Relaxed surfaces of Y23Ir20 (P-3m1)

Miller indices refer to the conventional cell with roughly a = 4.7 Å, c = 44.7 Å. A slab's termination, or an adsorbate's site, needn't be the most stable one. Unless it was free, the lattice is the bulk crystal's, which may come from another functional.

A (11-21) slab (100 Ir and 115 Y atoms), relaxed in LDA with the first 77 atoms held:
215
Lattice="8.1803 0 0 4.0901 44.5627 0 0 0 26.9904" pbc="T T F"
Ir 1.363 4.517 11.397
Y 4.09 5.486 11.448
Ir 6.817 6.394 11.496
Y 1.363 7.38 11.549
Y 6.817 9.253 11.648
Ir 4.09 10.237 11.7
Y 1.363 11.185 11.751
Ir 6.817 12.151 11.802
Y 4.09 13.115 11.853
Ir 1.363 14.097 11.905
Y 6.817 15.072 11.957
Ir 4.09 16.06 12.009
Y 9.544 17.014 12.06
Ir 6.817 17.994 12.112
Y 4.09 18.981 12.164
Ir 9.544 19.921 12.214
Y 6.817 20.899 12.266
Y 9.544 22.788 12.366
Ir 6.817 23.766 12.418
Y 4.09 24.705 12.468
Ir 9.544 25.693 12.52
Y 6.817 26.673 12.572
Ir 4.09 27.627 12.623
Y 9.544 28.615 12.675
Ir 6.817 29.59 12.727
Y 4.09 30.572 12.779
Ir 9.544 31.536 12.83
Y 6.817 32.502 12.882
Ir 4.09 33.449 12.932
Y 9.544 34.433 12.984
Y 6.817 36.307 13.084
Ir 9.544 37.292 13.136
Y 4.09 38.201 13.184
Ir 6.817 39.169 13.236
Y 9.544 40.176 13.289
Ir 4.09 41.133 13.34
Y 6.817 42.112 13.392
Ir 9.544 43.094 13.444
Ir 2.727 0.468 13.547
Y 4.09 44.062 13.495
Y 5.454 1.449 13.599
Ir 8.18 2.428 13.651
Y 2.727 3.386 13.701
Ir 5.454 4.392 13.755
Y 8.18 5.361 13.806
Ir 2.727 6.269 13.854
Y 5.454 7.255 13.907
Y 2.727 9.128 14.006
Ir 8.18 10.112 14.058
Y 5.454 11.06 14.109
Ir 2.727 12.026 14.16
Y 8.18 12.99 14.211
Ir 5.454 13.972 14.263
Y 2.727 14.946 14.315
Ir 8.18 15.935 14.367
Y 5.454 16.889 14.418
Ir 2.727 17.869 14.47
Y 8.18 18.856 14.522
Ir 5.454 19.796 14.572
Y 2.727 20.773 14.624
Y 5.454 22.663 14.724
Ir 2.727 23.641 14.776
Y 8.18 24.58 14.826
Ir 5.454 25.568 14.879
Y 2.727 26.548 14.931
Ir 8.18 27.502 14.981
Y 5.454 28.49 15.034
Ir 2.727 29.464 15.085
Y 8.18 30.447 15.137
Ir 5.454 31.411 15.189
Y 10.907 32.377 15.24
Ir 8.18 33.324 15.29
Y 5.454 34.308 15.342
Y 10.907 36.182 15.442
Ir 5.454 37.167 15.494
Y 8.18 38.076 15.542
Ir 10.907 39.044 15.594
Y 9.165 23.443 7.58
Y 3.999 25.191 7.703
Y 6.799 27.147 7.764
Y 9.592 28.974 7.878
Ir 6.693 24.436 7.981
Ir 9.513 26.02 7.989
Y 4.192 30.844 7.964
Y 10.071 34.627 7.996
Ir 4.084 27.947 8.105
Y 7.044 32.724 8.112
Ir 6.887 29.932 8.21
Ir 9.682 31.832 8.277
Y 7.084 36.626 8.438
Y 4.146 38.54 8.435
Ir 4.395 33.639 8.497
Y 9.552 40.451 8.497
Ir 9.658 37.461 8.639
Y 6.818 42.396 8.592
Ir 6.806 39.377 8.712
Y 4.096 44.321 8.697
Y 5.467 1.688 8.802
Ir 4.07 41.36 8.792
Y 2.744 3.632 8.931
Ir 9.54 43.326 8.886
Ir 2.744 0.74 8.992
Y 2.276 9.507 9.015
Ir 8.223 2.702 9.113
Y 8.162 5.523 9.069
Ir 5.507 4.699 9.224
Y 5.271 7.469 9.242
Ir 2.685 6.622 9.337
Y 5.301 11.409 9.376
Y 8.133 13.286 9.434
Ir 7.96 10.453 9.59
Ir 2.65 12.267 9.599
Y 2.699 15.187 9.56
Ir 5.426 14.24 9.728
Y 5.424 17.116 9.658
Ir 8.14 16.208 9.827
Y 8.185 19.006 9.77
Y 2.839 20.936 9.842
Y 5.543 22.876 9.835
Ir 2.68 18.116 9.923
Ir 2.712 23.834 9.889
Ir 5.467 20.006 10.07
Y 8.17 24.976 10.2
Ir 5.429 25.863 10.153
Ir 8.204 27.848 10.195
Y 2.736 26.838 10.251
Y 5.474 28.781 10.341
Ir 2.757 29.754 10.294
Ir 5.514 31.675 10.425
Y 8.24 30.749 10.45
Y 10.985 32.632 10.549
Ir 8.315 33.709 10.455
Y 5.606 34.584 10.645
Y 10.957 36.409 10.75
Ir 5.482 37.439 10.736
Ir 10.931 39.309 10.816
Y 8.227 38.386 10.869
Y 5.462 40.334 10.944
Ir 8.181 41.277 10.904
Y 10.906 42.253 11.03
Ir 5.455 43.23 11.008
Ir 6.825 0.601 11.111
Y 8.184 44.195 11.127
Y 1.373 1.565 11.241
Ir 4.099 2.572 11.221
Y 6.818 3.486 11.357
Y 5.453 40.076 15.633
Y 10.897 41.997 15.749
Ir 8.171 40.99 15.769
Ir 5.446 42.96 15.88
Y 8.176 43.929 15.863
Ir 6.815 0.332 15.982
Y 1.364 1.309 15.96
Y 6.809 3.227 16.047
Ir 4.089 2.284 16.086
Y 4.043 5.175 16.121
Ir 1.339 4.253 16.175
Y 1.313 7.152 16.241
Ir 6.788 6.122 16.254
Y 6.665 8.978 16.346
Y 1.285 10.929 16.441
Ir 3.955 9.853 16.535
Y 4.031 12.813 16.54
Ir 6.757 11.887 16.565
Y 6.797 14.78 16.649
Ir 1.334 13.808 16.696
Y 9.534 16.723 16.739
Ir 4.066 15.713 16.795
Ir 6.841 17.699 16.837
Y 4.1 18.585 16.79
Ir 6.803 23.555 16.92
Ir 9.559 19.728 17.101
Y 9.432 22.626 17.149
Ir 9.59 25.445 17.067
Y 6.727 20.685 17.156
Y 4.085 24.555 17.221
Ir 4.131 27.353 17.164
Y 6.847 26.446 17.332
Ir 6.844 29.321 17.262
Y 9.571 28.374 17.431
Ir 9.621 31.294 17.391
Ir 4.311 33.108 17.401
Y 4.137 30.275 17.556
Y 6.969 32.153 17.615
Y 7 36.093 17.748
Ir 9.585 36.939 17.653
Ir 6.764 38.863 17.767
Y 4.109 38.039 17.921
Ir 4.047 40.859 17.878
Y 9.994 34.055 17.976
Ir 9.526 42.822 17.998
Ir 2.731 0.235 18.105
Y 9.527 39.929 18.059
Ir 8.2 2.202 18.198
Y 6.803 41.873 18.188
Ir 5.464 4.184 18.278
Y 4.084 43.804 18.294
Y 5.452 1.166 18.398
Ir 2.612 6.1 18.351
Y 2.719 3.111 18.494
Ir 7.876 9.922 18.493
Y 8.124 5.022 18.556
Y 5.186 6.935 18.553
Ir 2.589 11.729 18.713
Ir 5.383 13.63 18.78
Y 5.227 10.838 18.878
Ir 8.187 15.614 18.885
Y 2.2 8.934 18.995
Y 8.079 12.717 19.026
Ir 2.758 17.542 19.001
Ir 5.577 19.125 19.01
Y 2.678 14.588 19.112
Y 5.471 16.415 19.226
Y 8.271 18.37 19.287
Y 3.106 20.119 19.411

A (11-23) slab (100 Ir and 115 Y atoms), relaxed in LDA with the first 79 atoms held:
215
Lattice="8.1803 0 0 4.0901 45.0605 0 0 0 27.0703" pbc="T T F"
Y 8.18 29.863 11.411
Y 5.454 0.443 11.51
Ir 4.09 15.14 11.459
Y 9.544 16.084 11.609
Ir 5.454 30.816 11.563
Ir 8.18 1.412 11.664
Y 10.907 31.771 11.715
Y 2.727 2.359 11.815
Ir 6.817 17.053 11.763
Y 4.09 18.029 11.919
Ir 8.18 32.709 11.864
Ir 5.454 3.354 11.973
Y 5.454 33.682 12.019
Y 8.18 4.312 12.126
Ir 9.544 18.958 12.066
Y 6.817 19.925 12.22
Ir 2.727 5.21 12.269
Y 10.907 35.535 12.314
Y 5.454 6.185 12.424
Y 9.544 21.794 12.518
Ir 5.454 36.509 12.469
Y 8.18 37.408 12.612
Y 2.727 8.037 12.719
Ir 6.817 22.761 12.672
Y 4.09 23.69 12.82
Ir 10.907 38.365 12.765
Ir 8.18 9.011 12.874
Y 5.454 39.361 12.923
Y 5.454 9.948 13.023
Ir 9.544 24.666 12.975
Y 6.817 25.635 13.129
Ir 8.18 40.308 13.074
Ir 2.727 10.903 13.175
Y 10.907 41.276 13.228
Y 8.18 11.856 13.327
Ir 4.09 26.579 13.28
Y 9.544 27.557 13.435
Ir 5.454 42.247 13.383
Ir 5.454 12.828 13.482
Y 8.18 43.204 13.535
Y 2.727 13.791 13.635
Ir 6.817 28.52 13.589
Y 4.09 29.492 13.743
Ir 10.907 44.162 13.688
Y 1.363 0.072 13.842
Ir 8.18 14.769 13.791
Y 5.454 15.712 13.941
Ir 9.544 30.445 13.895
Ir 4.09 1.04 13.996
Y 6.817 31.4 14.047
Y 6.817 1.987 14.147
Ir 2.727 16.681 14.095
Ir 4.09 32.337 14.196
Ir 1.363 2.982 14.305
Y 8.18 17.658 14.251
Ir 5.454 18.587 14.399
Y 9.544 33.31 14.351
Y 4.09 3.94 14.458
Ir 6.817 4.839 14.601
Y 2.727 19.554 14.552
Y 6.817 35.163 14.646
Y 1.363 5.813 14.756
Y 5.454 21.423 14.85
Ir 9.544 36.138 14.801
Y 4.09 37.036 14.944
Ir 2.727 22.39 15.004
Y 6.817 7.666 15.051
Ir 6.817 37.994 15.097
Ir 4.09 8.639 15.206
Y 8.18 23.319 15.152
Ir 5.454 24.295 15.307
Y 9.544 38.989 15.255
Y 1.363 9.576 15.355
Ir 4.09 39.936 15.406
Ir 6.817 10.532 15.507
Y 2.727 25.264 15.462
Ir 8.18 26.208 15.612
Y 6.817 40.905 15.56
Y 4.09 11.485 15.659
Y 9.17 22.945 7.818
Y 2.307 9.344 7.927
Y 8.508 38.271 7.942
Y 3.991 24.68 8.131
Y 3.694 35.725 8.215
Ir 5.645 37.539 8.202
Y 5.614 40.322 8.178
Y 5.257 11.03 8.291
Ir 6.684 23.88 8.326
Y 6.782 26.592 8.391
Ir 11.151 39.144 8.359
Ir 9.501 25.464 8.498
Y 10.956 42.068 8.472
Ir 7.884 10.009 8.556
Y 8.101 12.783 8.582
Ir 8.285 41.033 8.603
Ir 2.59 11.796 8.717
Y 9.554 28.376 8.688
Ir 4.068 27.41 8.809
Y 8.211 43.979 8.78
Y 2.684 14.641 8.891
Ir 5.475 43.062 8.899
Ir 5.38 13.678 9.026
Y 4.072 30.294 8.995
Y 1.396 0.849 9.1
Ir 6.79 29.327 9.097
Y 5.428 16.486 9.227
Ir 10.951 44.932 9.193
Ir 8.12 15.575 9.314
Y 6.813 32.067 9.32
Y 6.824 2.701 9.424
Ir 9.517 31.147 9.368
Ir 4.132 1.794 9.508
Y 8.184 18.345 9.543
Ir 2.674 17.446 9.597
Y 4.058 4.613 9.748
Ir 4.116 33.228 9.667
Y 9.613 33.906 9.685
Ir 1.395 3.765 9.819
Y 2.838 20.237 9.818
Ir 5.464 19.287 9.945
Y 5.539 22.151 10.012
Y 6.852 35.924 9.957
Ir 9.687 36.773 10.03
Y 1.154 6.511 10.084
Y 6.421 8.371 10.095
Ir 6.763 5.518 10.152
Ir 2.709 23.102 10.165
Ir 3.889 9.483 10.39
Y 4.163 37.971 10.419
Ir 6.938 38.788 10.414
Y 8.167 24.185 10.59
Ir 5.426 25.087 10.635
Y 9.601 39.763 10.625
Ir 4.123 40.791 10.693
Y 1.219 10.353 10.768
Ir 6.708 11.325 10.814
Y 2.73 26.043 10.833
Ir 8.186 27.031 10.89
Y 6.855 41.692 10.908
Y 4.031 12.279 11.045
Ir 9.573 42.653 10.979
Ir 1.327 13.251 11.093
Y 5.447 27.956 11.125
Ir 2.724 28.936 11.196
Y 4.102 43.61 11.211
Y 6.803 14.176 11.332
Ir 6.835 44.574 11.294
Y 5.468 27.172 15.739
Ir 9.525 41.834 15.777
Ir 1.367 12.412 15.875
Y 6.824 13.392 15.946
Y 4.078 42.799 15.86
Ir 2.763 28.097 15.978
Y 8.239 29.068 16.025
Ir 6.788 43.755 16.091
Ir 4.085 14.317 16.18
Y 9.541 15.304 16.237
Y 9.506 44.716 16.162
Ir 5.563 30.023 16.256
Y 2.871 30.995 16.302
Ir 8.147 0.557 16.377
Y 2.67 1.584 16.445
Ir 6.844 16.261 16.435
Y 4.103 17.162 16.48
Ir 5.333 2.56 16.656
Y 8.107 3.376 16.651
Ir 8.381 31.865 16.681
Ir 9.561 18.246 16.905
Ir 5.508 35.83 16.918
Ir 2.584 4.575 17.041
Y 5.849 32.977 16.975
Y 11.116 34.837 16.986
Y 5.418 5.423 17.114
Y 6.731 19.197 17.058
Ir 6.806 22.06 17.125
Y 9.433 21.11 17.252
Y 8.212 36.734 17.322
Ir 10.875 37.583 17.251
Y 2.658 7.442 17.386
Ir 8.154 8.12 17.403
Y 4.086 23.003 17.527
Ir 9.596 23.902 17.473
Y 5.447 38.647 17.646
Ir 8.139 39.553 17.562
Ir 2.753 10.201 17.702
Y 5.458 9.28 17.75
Y 6.842 24.862 17.844
Ir 4.151 25.772 17.756
Ir 5.409 41.476 17.877
Ir 5.48 12.021 17.973
Ir 6.891 27.67 18.045
Y 10.874 40.499 17.97
Y 8.198 11.054 18.076
Y 9.587 26.707 18.179
Ir 10.885 43.347 18.172
Ir 8.202 13.938 18.261
Y 8.15 42.429 18.29
Y 2.716 12.972 18.383
Ir 9.68 29.552 18.353
Ir 3.985 0.315 18.467
Y 4.17 28.565 18.488
Ir 4.387 31.339 18.515
Ir 2.769 15.883 18.572
Y 5.404 44.34 18.598
Ir 1.119 2.204 18.712
Y 5.488 14.756 18.68
Ir 5.587 17.468 18.744
Y 7.013 30.317 18.779
Y 6.657 1.026 18.892
Ir 6.625 3.809 18.869
Y 8.577 5.623 18.856
Y 8.279 16.667 18.939
Y 3.762 3.077 19.128
Y 9.963 32.004 19.143
Y 3.101 18.403 19.252

A (10-12) slab (60 Ir and 69 Y atoms), relaxed in LDA with the first 50 atoms held:
129
Lattice="4.7229 0 0 0 45.2457 0 0 0 28.4926" pbc="T T F"
Y 0 31.395 11.982
Ir 2.361 24.442 12.09
Y 0 17.586 12.216
Ir 2.361 40.143 12.204
Ir 0 2.847 12.279
Ir 2.361 10.612 12.32
Y 2.361 27.32 12.619
Y 0 35.143 12.671
Y 2.361 43.027 12.734
Y 0 5.666 12.797
Y 2.361 13.488 12.849
Ir 2.361 30.197 13.148
Ir 0 37.962 13.189
Ir 2.361 0.666 13.264
Y 0 23.223 13.252
Ir 2.361 16.367 13.378
Y 0 9.414 13.486
Y 2.361 33.051 13.672
Y 0 40.86 13.722
Y 2.361 3.554 13.795
Ir 0 26.1 13.781
Y 2.361 19.227 13.904
Ir 0 12.282 14.013
Ir 2.361 35.867 14.19
Y 0 29.001 14.314
Ir 0 43.734 14.25
Ir 2.361 22.051 14.423
Y 0 15.155 14.541
Ir 2.361 8.234 14.655
Y 2.361 38.706 14.712
Y 0 1.363 14.779
Ir 0 31.835 14.835
Y 2.361 24.914 14.949
Ir 0 18.018 15.068
Y 2.361 11.068 15.176
Ir 2.361 41.581 15.24
Ir 0 4.203 15.301
Ir 2.361 27.787 15.477
Y 0 20.842 15.587
Ir 2.361 13.969 15.71
Y 0 36.515 15.695
Y 0 7.018 15.818
Y 2.361 44.455 15.769
Y 2.361 30.655 16.005
Ir 0 23.703 16.113
Y 2.361 16.846 16.239
Ir 0 39.403 16.226
Ir 2.361 2.107 16.302
Ir 0 9.872 16.343
Y 0 26.581 16.642
Y 0 38.534 7.651
Ir 0 41.084 8.506
Y 2.361 36.017 8.712
Y 0 43.945 8.742
Y 0 14.242 8.917
Ir 2.361 38.646 9.173
Y 2.361 23.912 9.336
Ir 0 30.999 9.436
Ir 0 1.552 9.54
Y 2.361 10.346 9.527
Ir 0 17.028 9.6
Y 0 33.635 9.637
Y 2.361 41.607 9.621
Y 0 19.91 9.744
Y 0 4.316 9.862
Ir 2.361 26.587 9.976
Ir 0 36.626 10.02
Ir 2.361 13.144 10.062
Y 2.361 29.672 10.129
Ir 2.361 44.373 10.248
Y 2.361 16.026 10.465
Ir 0 22.776 10.482
Y 2.361 2.016 10.665
Ir 0 9.184 10.719
Y 0 39.488 10.749
Ir 2.361 32.561 10.806
Y 0 25.757 10.876
Ir 2.361 18.851 11.017
Y 0 11.891 11.216
Ir 0 42.39 11.196
Ir 2.361 4.845 11.374
Y 2.361 7.734 11.513
Ir 0 28.593 11.482
Y 2.361 21.552 11.574
Ir 0 14.736 11.652
Y 2.361 37.274 11.691
Y 0 45.198 11.772
Y 0 42.293 16.723
Y 2.361 4.947 16.818
Y 2.361 34.519 16.805
Y 0 12.727 16.888
Y 2.361 22.437 17.242
Ir 0 29.451 17.219
Ir 2.361 37.376 17.21
Ir 0 45.126 17.315
Y 2.361 8.694 17.423
Ir 0 15.651 17.411
Y 0 2.81 17.768
Ir 2.361 25.31 17.828
Y 2.361 40.195 17.837
Y 0 18.519 17.915
Y 0 32.307 17.89
Ir 2.361 11.474 18.019
Ir 0 35.16 17.965
Y 2.361 28.163 18.286
Ir 2.361 43.104 18.26
Ir 0 21.213 18.473
Ir 0 7.533 18.602
Y 2.361 14.318 18.612
Y 0 37.907 18.702
Ir 2.361 30.862 18.759
Y 2.361 0.638 18.865
Ir 0 40.744 18.946
Ir 2.361 17.296 19.012
Y 0 24.029 19.006
Ir 2.361 3.561 19.337
Y 0 10.375 19.36
Ir 0 26.912 19.431
Ir 0 13.485 19.514
Y 2.361 6.371 19.833
Y 2.361 20.149 19.752
Y 0 43.528 19.766
Ir 2.361 23.014 19.863
Ir 0 1.172 19.981
Ir 2.361 9.016 19.987
Y 0 29.729 19.975
Y 0 16.163 20.159
Y 2.361 25.799 20.565
Y 0 3.615 20.914

A (10-10) slab (60 Ir and 69 Y atoms), relaxed in LDA with the first 43 atoms held:
129
Lattice="4.7229 0 0 0 44.5001 0 0 0 26.2071" pbc="T T F"
Y 2.361 0 11.74
Ir 2.361 2.933 11.74
Y 2.361 5.87 11.74
Ir 2.361 10.628 11.74
Y 2.361 13.509 11.74
Ir 2.361 16.459 11.74
Y 2.361 19.384 11.74
Y 2.361 25.116 11.74
Ir 2.361 28.041 11.74
Y 2.361 30.991 11.74
Ir 2.361 33.872 11.74
Y 2.361 38.63 11.74
Ir 2.361 41.567 11.74
Ir 0 0.97 13.104
Y 0 3.892 13.104
Ir 0 6.779 13.104
Y 0 9.642 13.104
Ir 0 12.544 13.104
Y 0 15.469 13.104
Ir 0 18.395 13.104
Y 0 21.304 13.104
Ir 0 24.175 13.104
Y 0 27.086 13.104
Ir 0 30.007 13.104
Y 0 32.923 13.104
Y 0 36.734 13.104
Ir 0 39.6 13.104
Y 0 42.548 13.104
Y 2.361 1.953 14.467
Ir 2.361 4.9 14.467
Y 2.361 7.766 14.467
Y 2.361 11.577 14.467
Ir 2.361 14.493 14.467
Y 2.361 17.414 14.467
Ir 2.361 20.325 14.467
Y 2.361 23.196 14.467
Ir 2.361 26.105 14.467
Y 2.361 29.031 14.467
Ir 2.361 31.956 14.467
Y 2.361 34.858 14.467
Ir 2.361 37.721 14.467
Y 2.361 40.608 14.467
Ir 2.361 43.53 14.467
Y 0 39.126 7.548
Y 0 13.418 7.649
Y 0 18.927 7.573
Y 0 0.181 7.661
Y 0 25.09 7.746
Y 0 30.822 7.67
Y 0 5.958 7.763
Ir 0 3.158 7.928
Ir 0 16.268 7.946
Ir 0 27.881 7.933
Ir 0 41.805 7.941
Ir 0 10.715 7.978
Ir 0 33.697 8.071
Y 2.361 9.653 8.681
Y 2.361 3.816 8.945
Y 2.361 21.323 8.929
Y 2.361 27.173 8.948
Y 2.361 36.785 8.95
Y 2.361 42.53 8.94
Ir 2.361 12.611 8.997
Y 2.361 15.508 8.951
Ir 2.361 18.504 9.024
Ir 2.361 30.093 9.043
Y 2.361 32.908 9.007
Ir 2.361 39.519 9.014
Ir 2.361 0.882 9.056
Ir 2.361 6.743 9.137
Ir 2.361 24.227 9.106
Ir 0 20.308 10.196
Ir 0 37.757 10.186
Ir 0 43.597 10.343
Y 0 1.98 10.399
Ir 0 4.968 10.363
Y 0 7.869 10.387
Y 0 11.573 10.428
Ir 0 14.459 10.358
Y 0 17.389 10.431
Y 0 23.181 10.392
Ir 0 26.061 10.362
Y 0 29.005 10.413
Ir 0 31.894 10.367
Y 0 34.869 10.444
Y 0 40.652 10.426
Y 0 5.848 15.786
Y 0 13.563 15.781
Y 0 19.425 15.822
Y 0 25.107 15.788
Y 0 30.964 15.798
Ir 0 33.86 15.785
Y 0 38.643 15.808
Y 0 44.482 15.803
Ir 0 2.88 15.871
Ir 0 10.686 15.947
Ir 0 16.521 15.865
Ir 0 28.065 15.863
Ir 0 41.533 15.862
Ir 2.361 1.07 17.164
Ir 2.361 6.822 17.208
Y 2.361 9.635 17.197
Ir 2.361 12.457 17.164
Ir 2.361 18.312 17.154
Ir 2.361 24.118 17.2
Ir 2.361 29.859 17.176
Y 2.361 32.756 17.229
Y 2.361 36.896 17.223
Ir 2.361 39.757 17.152
Y 2.361 3.902 17.253
Y 2.361 15.435 17.274
Y 2.361 21.26 17.274
Y 2.361 27.023 17.252
Y 2.361 42.632 17.287
Ir 0 4.694 18.25
Ir 0 26.193 18.215
Ir 0 14.708 18.277
Ir 0 20.516 18.312
Ir 0 32.049 18.283
Ir 0 37.595 18.288
Ir 0 43.372 18.276
Y 0 34.812 18.434
Y 0 17.579 18.535
Y 0 29.132 18.546
Y 0 40.509 18.535
Y 0 1.762 18.566
Y 0 11.955 18.579
Y 0 23.307 18.608
Y 0 7.296 18.723
